Relaxed structures from a DFT study of W on Hf's site next to a vacancy of Zr in HfZrO4 (Pc)

They can include metastable forms and reference structures, such as a clean host or a free molecule. Learned potentials proposed many of the starting structures, and made any amorphous part.

A periodic cell (Hf23O96WZr23, charge -4, net moment 2 μB), relaxed in DD-r2SCAN (20.5% exact exchange):
143
Lattice="-5.2573 -10.0683 5.0593 -5.2122 5.0342 -10.1186 5.2723 -5.0342 -10.1186" pbc="T T T"
Zr -0.132 -1.2 -17.693
O -1.33 -4.843 -16.446
O -1.376 0.2 -16.432
O -0.713 -2.207 -15.93
Hf -2.406 -6.187 -15.187
Hf -2.4 -1.175 -15.182
W 0.255 -3.886 -15.14
O -3.812 -5.231 -13.914
O -1.236 -4.766 -13.947
O -3.801 -0.19 -13.924
O -1.165 0.189 -13.929
O 0.61 -2.765 -13.62
O -1.905 -7.178 -13.376
O -4.539 -2.886 -13.362
O -4.535 -7.913 -13.336
O -1.965 -2.108 -13.326
Zr -0.088 -6.143 -12.665
Zr -2.747 -3.847 -12.66
Zr -0.094 -1.22 -12.681
Zr -2.751 1.179 -12.666
Zr -2.75 -8.885 -12.638
Zr -5.355 -6.214 -12.634
O -4.033 -10.221 -11.398
O -1.388 -9.913 -11.378
O -3.989 -5.208 -11.366
O -1.385 -4.855 -11.404
O -3.984 -0.193 -11.399
O -1.356 0.202 -11.391
O 1.189 -5.323 -11.297
O 4.029 -4.897 -11.327
O -0.667 -2.201 -10.861
O -3.312 -7.872 -10.824
O -5.898 -7.183 -10.777
O -0.721 -7.239 -10.798
O -3.303 -2.851 -10.817
O -5.912 -2.176 -10.82
O -3.292 2.166 -10.836
O 1.95 -2.897 -10.368
Hf 2.82 -6.117 -10.199
Hf -2.397 -1.166 -10.151
Hf -2.42 -11.316 -10.051
Hf -5.041 -8.902 -10.124
Hf 0.198 -8.89 -10.121
Hf -2.402 -6.198 -10.118
Hf -5.032 -3.854 -10.107
Hf 0.26 -3.894 -10.128
Hf -5.05 1.171 -10.145
O -3.798 -10.208 -8.877
O -1.185 -9.781 -8.861
O -1.18 -4.847 -8.866
O -3.804 -0.201 -8.89
O -6.421 0.191 -8.87
O -1.187 0.181 -8.886
O 1.433 -5.255 -8.82
O -3.787 -5.205 -8.846
O -6.389 -4.848 -8.847
O 4.038 -4.82 -8.833
O -1.835 -12.119 -8.353
O -4.536 2.179 -8.379
O -4.525 -7.9 -8.292
O 0.701 -7.909 -8.282
O -7.139 -7.188 -8.285
O -1.928 -7.161 -8.269
O 3.321 -7.19 -8.335
O -4.531 -2.871 -8.289
O -7.137 -2.157 -8.318
O -1.93 -2.153 -8.339
O 0.62 -2.943 -8.131
Zr -0.214 -11.294 -7.596
Zr -2.734 -8.898 -7.597
Zr 2.49 -8.873 -7.59
Zr -5.356 -6.21 -7.578
Zr -0.129 -6.202 -7.586
Zr -7.974 -3.849 -7.575
Zr -2.744 -3.834 -7.568
Zr 2.459 -3.841 -7.608
Zr -5.372 -1.153 -7.583
Zr -0.168 -1.19 -7.562
Zr -2.785 1.182 -7.611
O -4.004 -0.152 -6.364
O -1.408 0.197 -6.356
O -3.978 -10.293 -6.323
O 1.267 -10.249 -6.312
O -1.366 -9.861 -6.318
O -9.171 -5.248 -6.331
O -3.99 -5.219 -6.304
O 1.235 -5.219 -6.301
O -1.387 -4.854 -6.315
O -6.589 -4.842 -6.31
O -3.375 2.2 -5.857
O -3.317 -7.9 -5.754
O 1.903 -7.883 -5.761
O -5.925 -7.216 -5.761
O -8.561 -2.859 -5.769
O -3.325 -2.838 -5.755
O -5.955 -2.186 -5.783
O -0.737 -2.196 -5.782
O -0.664 -12.202 -5.688
O -0.699 -7.211 -5.745
O 1.942 -2.861 -5.712
Hf 0.164 -13.965 -5.092
Hf -5.048 -8.924 -5.072
Hf 0.181 -8.925 -5.078
Hf -7.671 -6.2 -5.069
Hf -2.434 -6.207 -5.055
Hf 0.182 -3.839 -5.061
Hf -2.426 -11.276 -5.026
Hf -5.042 -3.841 -5.038
Hf -2.463 -1.09 -4.987
O -4.041 -0.348 -3.935
O -1.063 0.032 -3.915
O -3.839 -10.268 -3.789
O -1.206 -9.864 -3.786
O -9.064 -5.217 -3.815
O -3.818 -5.231 -3.796
O -1.198 -4.851 -3.805
O -6.449 -4.848 -3.805
O -4.551 -7.915 -3.254
O -7.168 -7.197 -3.269
O -1.937 -7.196 -3.236
O -4.588 -2.927 -3.189
O 0.694 -2.873 -3.246
O -1.965 -2.172 -3.234
O -1.944 -12.156 -3.106
Zr -2.784 -8.902 -2.527
Zr -5.413 -6.214 -2.526
Zr -0.155 -6.216 -2.541
Zr -2.788 -3.839 -2.502
Zr -0.179 -1.127 -2.514
O -4.033 -5.241 -1.254
O -1.409 -4.883 -1.269
O -4.026 -10.266 -1.246
O -1.396 -9.859 -1.241
O -0.754 -2.25 -0.752
O -3.32 -7.89 -0.719
O -5.959 -7.245 -0.744
O -3.327 -2.872 -0.688
Hf -2.437 -11.234 0.009
Hf -5.08 -8.913 0.023
Hf -2.463 -6.206 0.003
O -3.758 -10.233 1.266
O -3.83 -5.22 1.259
O -4.528 -7.921 1.811

A periodic cell (Hf23O96WZr23, charge -2), relaxed in r2SCAN:
143
Lattice="-5.2808 -10.1022 5.078 -5.2348 5.0511 -10.1561 5.2962 -5.0511 -10.1561" pbc="T T T"
Zr -0.071 -1.148 -17.858
O -1.436 -4.93 -16.555
O -1.324 0.009 -16.531
O -0.614 -2.44 -15.916
Hf -2.417 -6.218 -15.256
W 0.332 -3.771 -15.111
Hf -2.424 -1.165 -15.117
O -0.991 -4.85 -14.111
O -1.359 0.375 -14.082
O -3.74 -5.2 -13.969
O -3.869 -0.249 -13.947
O 0.755 -2.951 -13.601
O -4.521 -7.908 -13.463
O -1.99 -2.244 -13.493
O -1.883 -7.177 -13.418
O -4.613 -2.907 -13.385
Zr -2.753 -8.884 -12.687
Zr -5.4 -6.246 -12.673
Zr -0.081 -6.227 -12.688
Zr -2.758 -3.792 -12.66
Zr -2.692 1.13 -12.684
Zr 2.572 -3.858 -12.639
O -1.354 -4.84 -11.458
O -4.003 -10.355 -11.444
O -1.369 -9.884 -11.409
O -4.035 -5.241 -11.394
O 1.282 -5.248 -11.418
O 3.911 -4.879 -11.411
O -4.021 -0.179 -11.403
O -1.429 0.29 -11.314
O -3.33 -7.887 -10.922
O -5.964 -7.297 -10.881
O -0.676 -7.226 -10.875
O 1.963 -2.89 -10.85
O -3.326 -2.84 -10.853
O -5.964 -2.194 -10.854
O -3.345 2.227 -10.831
O -0.69 -2.167 -10.415
Hf 0.209 -8.919 -10.158
Hf -2.432 -6.223 -10.164
Hf 2.833 -6.226 -10.156
Hf -5.041 1.175 -10.151
Hf -2.409 -11.219 -10.139
Hf -5.075 -9.007 -10.079
Hf -5.059 -3.875 -10.145
Hf 0.22 -3.844 -10.109
Hf -2.368 -1.143 -10.148
O -3.675 -10.131 -9.001
O -1.113 -9.949 -8.897
O 1.474 -5.257 -8.869
O -3.809 -5.235 -8.886
O -6.437 -4.859 -8.887
O -1.191 -4.85 -8.888
O 4.097 -4.843 -8.916
O -6.431 0.186 -8.907
O -3.811 -0.192 -8.835
O -1.187 0.23 -8.832
O 0.711 -7.921 -8.354
O -1.914 -7.222 -8.362
O -1.935 -12.268 -8.34
O -4.578 -7.911 -8.342
O -7.213 -7.153 -8.262
O 3.379 -7.223 -8.349
O -4.577 -2.886 -8.321
O -7.182 -2.167 -8.345
O -4.534 2.166 -8.319
O 0.721 -2.953 -8.214
O -2.001 -2.093 -8.149
Zr -0.108 -11.279 -7.614
Zr -2.792 -8.954 -7.591
Zr 2.5 -8.903 -7.611
Zr -5.397 -6.244 -7.587
Zr -0.144 -6.229 -7.609
Zr -8.019 -3.879 -7.633
Zr -2.784 -3.856 -7.603
Zr 2.525 -3.887 -7.57
Zr -5.422 -1.164 -7.6
Zr -0.151 -1.213 -7.629
Zr -2.751 1.18 -7.616
O 1.233 -10.297 -6.33
O -3.88 -10.237 -6.291
O -1.325 -9.886 -6.347
O -9.28 -5.222 -6.348
O -4.034 -5.193 -6.327
O 1.229 -5.237 -6.317
O -1.405 -4.852 -6.327
O -6.661 -4.839 -6.325
O -1.422 0.181 -6.301
O -4.138 -0.067 -6.224
O -0.727 -12.306 -5.828
O 1.921 -7.892 -5.824
O -3.383 -7.836 -5.818
O -0.71 -7.23 -5.773
O -8.604 -2.841 -5.817
O -3.355 -2.829 -5.752
O -5.973 -2.2 -5.792
O -5.957 -7.215 -5.746
O 1.958 -2.896 -5.738
O -0.671 -2.182 -5.724
O -3.331 2.151 -5.708
Hf -5.078 -9.018 -5.152
Hf 0.196 -13.956 -5.106
Hf -2.475 -11.238 -5.123
Hf 0.2 -8.922 -5.074
Hf -7.692 -6.232 -5.084
Hf -2.459 -6.226 -5.076
Hf -5.092 -3.872 -5.069
Hf 0.193 -3.893 -5.065
Hf -2.406 -1.198 -5.044
O -3.855 -10.325 -3.791
O -1.206 -9.93 -3.82
O -9.1 -5.221 -3.83
O -3.842 -5.241 -3.808
O -6.465 -4.851 -3.797
O -1.22 -4.848 -3.799
O -3.759 -0.187 -3.787
O -1.154 0.18 -3.783
O -4.574 -7.949 -3.26
O -1.967 -7.215 -3.251
O -1.944 -12.284 -3.245
O -7.23 -7.195 -3.223
O -4.562 -2.882 -3.244
O 0.707 -2.909 -3.246
O -1.925 -2.169 -3.231
Zr -2.807 -8.936 -2.539
Zr -5.411 -6.261 -2.545
Zr -0.17 -6.235 -2.525
Zr -2.783 -3.885 -2.536
Zr -0.109 -1.215 -2.53
O -4.058 -10.307 -1.253
O -4.042 -5.246 -1.257
O -1.417 -4.863 -1.254
O -1.422 -9.931 -1.249
O -3.353 -7.919 -0.708
O -5.988 -7.254 -0.724
O -3.343 -2.864 -0.707
O -0.713 -2.19 -0.693
Hf -2.444 -11.307 0.024
Hf -5.093 -8.939 -0.003
Hf -2.458 -6.228 0.002
O -3.833 -10.291 1.259
O -3.818 -5.23 1.268
O -4.573 -7.933 1.802

A periodic cell (Hf23O96WZr23, charge -3, net moment 1 μB), relaxed in r2SCAN:
143
Lattice="-5.2808 -10.1022 5.078 -5.2348 5.0511 -10.1561 5.2962 -5.0511 -10.1561" pbc="T T T"
Zr -0.077 -1.181 -17.806
O -1.375 -4.884 -16.507
O -1.322 0.083 -16.536
O -0.634 -2.322 -15.985
Hf -2.402 -6.205 -15.24
W 0.32 -3.789 -15.134
Hf -2.362 -1.193 -15.142
O -1.347 0.374 -14.083
O -3.788 -5.233 -13.974
O -1.107 -4.858 -14.021
O -3.864 -0.257 -13.964
O 0.733 -3.007 -13.592
O -1.999 -2.231 -13.477
O -4.538 -7.92 -13.449
O -1.897 -7.199 -13.417
O -4.612 -2.925 -13.382
Zr -2.763 -8.899 -12.687
Zr -5.4 -6.239 -12.681
Zr -0.107 -6.218 -12.698
Zr 2.534 -3.873 -12.671
Zr -2.736 -3.823 -12.694
Zr -2.694 1.119 -12.704
O -4.004 -10.297 -11.453
O -1.372 -9.89 -11.409
O 1.277 -5.252 -11.426
O -4.025 -5.239 -11.402
O 3.905 -4.872 -11.424
O -1.353 -4.836 -11.419
O -4.018 -0.182 -11.421
O -1.429 0.287 -11.324
O -3.328 -7.872 -10.915
O -5.956 -7.266 -10.866
O -0.678 -7.228 -10.859
O 1.963 -2.898 -10.854
O -3.311 -2.846 -10.851
O -5.955 -2.188 -10.845
O -3.345 2.223 -10.848
O -0.674 -2.155 -10.388
Hf -2.429 -11.231 -10.153
Hf 0.211 -8.92 -10.154
Hf -2.429 -6.222 -10.155
Hf 2.838 -6.22 -10.166
Hf -5.046 -3.871 -10.155
Hf -2.368 -1.148 -10.158
Hf -5.042 1.173 -10.169
Hf -5.074 -8.988 -10.09
Hf 0.219 -3.85 -10.108
O -3.678 -10.128 -9.007
O -1.112 -9.948 -8.893
O 1.469 -5.258 -8.881
O -3.811 -5.232 -8.885
O 4.096 -4.862 -8.917
O -6.441 -4.847 -8.89
O -1.19 -4.847 -8.868
O -3.814 -0.195 -8.864
O -6.429 0.187 -8.896
O -1.188 0.228 -8.841
O 3.363 -7.225 -8.365
O -4.539 2.164 -8.363
O -1.949 -12.273 -8.345
O -4.573 -7.906 -8.333
O 0.715 -7.927 -8.341
O -7.215 -7.151 -8.269
O -1.914 -7.22 -8.348
O -4.576 -2.886 -8.318
O -7.188 -2.157 -8.327
O 0.718 -2.957 -8.209
O -2.012 -2.088 -8.14
Zr -0.111 -11.28 -7.615
Zr -2.793 -8.958 -7.597
Zr 2.516 -8.899 -7.596
Zr -5.405 -6.239 -7.592
Zr -0.138 -6.232 -7.603
Zr -8.026 -3.872 -7.625
Zr -2.782 -3.859 -7.596
Zr 2.527 -3.891 -7.581
Zr -5.403 -1.159 -7.601
Zr -0.154 -1.214 -7.637
Zr -2.764 1.183 -7.622
O -9.289 -5.226 -6.352
O 1.256 -10.303 -6.337
O -3.879 -10.24 -6.298
O -1.321 -9.889 -6.35
O -4.036 -5.199 -6.326
O 1.242 -5.241 -6.329
O -1.401 -4.856 -6.322
O -6.665 -4.839 -6.325
O -4.087 -0.095 -6.27
O -1.405 0.192 -6.313
O -0.718 -12.299 -5.818
O 1.905 -7.902 -5.81
O -3.376 -7.845 -5.808
O -5.955 -7.217 -5.754
O -0.711 -7.23 -5.765
O -8.6 -2.847 -5.803
O -5.965 -2.192 -5.784
O -3.361 2.224 -5.813
O 1.96 -2.889 -5.741
O -3.351 -2.846 -5.743
O -0.673 -2.183 -5.727
Hf -5.082 -9.021 -5.158
Hf 0.193 -13.967 -5.097
Hf -2.477 -11.247 -5.129
Hf 0.198 -8.929 -5.077
Hf -7.699 -6.238 -5.086
Hf -2.459 -6.227 -5.073
Hf -5.094 -3.871 -5.061
Hf 0.204 -3.899 -5.07
Hf -2.418 -1.187 -5.069
O -3.86 -10.329 -3.798
O -1.226 -9.924 -3.824
O -9.095 -5.228 -3.833
O -3.841 -5.245 -3.806
O -6.464 -4.857 -3.8
O -1.217 -4.848 -3.8
O -3.807 -0.249 -3.801
O -1.181 0.186 -3.8
O -4.574 -7.951 -3.259
O 0.706 -2.908 -3.254
O -1.947 -12.281 -3.247
O -7.22 -7.196 -3.238
O -1.965 -7.214 -3.247
O -4.578 -2.899 -3.229
O -1.933 -2.167 -3.242
Zr -2.808 -8.939 -2.547
Zr -5.414 -6.26 -2.545
Zr -0.157 -6.24 -2.539
Zr -2.786 -3.877 -2.536
Zr -0.123 -1.212 -2.543
O -4.052 -10.306 -1.261
O -1.417 -9.919 -1.255
O -4.042 -5.249 -1.253
O -1.416 -4.867 -1.255
O -3.349 -7.92 -0.705
O -5.983 -7.25 -0.721
O -3.342 -2.867 -0.705
O -0.721 -2.196 -0.72
Hf -2.443 -11.299 0.02
Hf -5.094 -8.939 -0.012
Hf -2.455 -6.227 0.005
O -3.844 -10.287 1.256
O -3.81 -5.224 1.271
O -4.581 -7.933 1.802

A periodic cell (Hf23O96WZr23, charge -4, net moment 2 μB), relaxed in r2SCAN:
143
Lattice="-5.2808 -10.1022 5.078 -5.2348 5.0511 -10.1561 5.2962 -5.0511 -10.1561" pbc="T T T"
Zr -0.129 -1.206 -17.76
O -1.338 -4.858 -16.503
O -1.385 0.198 -16.486
O -0.713 -2.221 -15.985
Hf -2.416 -6.209 -15.246
W 0.259 -3.9 -15.197
Hf -2.407 -1.182 -15.238
O -3.824 -5.251 -13.965
O -1.235 -4.778 -13.999
O -3.813 -0.194 -13.975
O -1.165 0.192 -13.977
O 0.615 -2.777 -13.679
O -4.558 -7.941 -13.388
O -1.915 -7.2 -13.425
O -4.56 -2.896 -13.413
O -1.973 -2.116 -13.377
Zr -2.76 -8.915 -12.687
Zr -5.378 -6.236 -12.683
Zr -0.088 -6.163 -12.714
Zr -2.759 -3.86 -12.708
Zr -0.093 -1.225 -12.725
Zr -2.762 1.183 -12.715
O -4.054 -10.256 -11.437
O -1.397 -9.946 -11.416
O -4.01 -5.227 -11.404
O -1.392 -4.872 -11.443
O 4.041 -4.91 -11.368
O -4.004 -0.195 -11.437
O -1.364 0.204 -11.429
O 1.197 -5.34 -11.339
O -3.327 -7.896 -10.861
O -3.319 -2.858 -10.855
O -5.938 -2.186 -10.857
O -0.675 -2.211 -10.899
O -3.307 2.176 -10.874
O -0.723 -7.266 -10.835
O -5.927 -7.214 -10.818
O 1.948 -2.893 -10.434
Hf -5.062 -8.933 -10.162
Hf 0.201 -8.921 -10.16
Hf -2.411 -6.219 -10.157
Hf 2.835 -6.138 -10.238
Hf 0.264 -3.906 -10.169
Hf -2.406 -1.17 -10.19
Hf -5.071 1.175 -10.186
Hf -2.428 -11.354 -10.091
Hf -5.053 -3.867 -10.147
O -3.809 -10.245 -8.909
O -1.185 -9.811 -8.892
O 1.447 -5.271 -8.854
O -3.799 -5.225 -8.877
O -6.413 -4.862 -8.879
O -1.179 -4.86 -8.898
O 4.061 -4.835 -8.864
O -3.817 -0.205 -8.922
O -6.445 0.195 -8.903
O -1.187 0.184 -8.918
O -1.85 -12.163 -8.386
O 3.333 -7.213 -8.366
O -1.94 -2.159 -8.37
O -4.559 2.184 -8.412
O -4.548 -7.928 -8.323
O 0.703 -7.935 -8.315
O -7.174 -7.21 -8.316
O -1.939 -7.183 -8.3
O -4.555 -2.882 -8.32
O -7.173 -2.162 -8.349
O 0.628 -2.951 -8.169
Zr -0.218 -11.335 -7.627
Zr -2.745 -8.928 -7.627
Zr 2.501 -8.905 -7.621
Zr -5.378 -6.231 -7.608
Zr -0.129 -6.222 -7.616
Zr -8.009 -3.862 -7.605
Zr 2.473 -3.856 -7.633
Zr -2.755 -3.846 -7.598
Zr -5.394 -1.156 -7.614
Zr -0.167 -1.193 -7.593
Zr -2.796 1.185 -7.644
O -9.216 -5.266 -6.35
O -4.022 -0.155 -6.384
O -1.416 0.199 -6.377
O -3.999 -10.325 -6.343
O 1.27 -10.285 -6.332
O -1.375 -9.894 -6.338
O -4.011 -5.237 -6.323
O 1.237 -5.236 -6.321
O -6.622 -4.857 -6.329
O -1.396 -4.87 -6.335
O -3.388 2.208 -5.877
O -3.332 -7.922 -5.773
O 1.911 -7.907 -5.78
O -5.952 -7.242 -5.779
O -0.702 -7.238 -5.765
O -8.6 -2.866 -5.789
O -3.339 -2.845 -5.773
O -5.981 -2.195 -5.802
O -0.739 -2.206 -5.802
O -0.67 -12.249 -5.71
O 1.949 -2.868 -5.731
Hf 0.166 -14.014 -5.112
Hf -5.069 -8.953 -5.093
Hf 0.184 -8.956 -5.099
Hf -7.703 -6.221 -5.09
Hf -2.443 -6.228 -5.075
Hf -5.062 -3.853 -5.059
Hf 0.184 -3.852 -5.08
Hf -2.435 -11.312 -5.047
Hf -2.472 -1.091 -5.008
O -4.053 -0.349 -3.948
O -1.069 0.038 -3.928
O -3.851 -10.303 -3.802
O -1.205 -9.895 -3.799
O -3.83 -5.25 -3.808
O -9.1 -5.237 -3.828
O -6.473 -4.861 -3.818
O -1.199 -4.864 -3.818
O -4.575 -7.943 -3.266
O -7.204 -7.218 -3.281
O 0.692 -2.884 -3.257
O -1.949 -7.219 -3.249
O -4.611 -2.937 -3.202
O -1.977 -2.174 -3.247
O -1.955 -12.2 -3.126
Zr -0.155 -6.237 -2.552
Zr -2.795 -8.931 -2.538
Zr -5.435 -6.233 -2.538
Zr -2.8 -3.851 -2.513
Zr -0.178 -1.129 -2.525
O -4.053 -5.26 -1.255
O -1.418 -4.899 -1.27
O -4.047 -10.302 -1.247
O -1.406 -9.893 -1.242
O -0.759 -2.26 -0.753
O -3.335 -7.914 -0.719
O -5.985 -7.272 -0.745
O -3.342 -2.879 -0.689
Hf -2.446 -11.273 0.008
Hf -5.102 -8.943 0.02
Hf -2.473 -6.227 0.001
O -3.772 -10.271 1.272
O -3.844 -5.241 1.264
O -4.554 -7.953 1.818
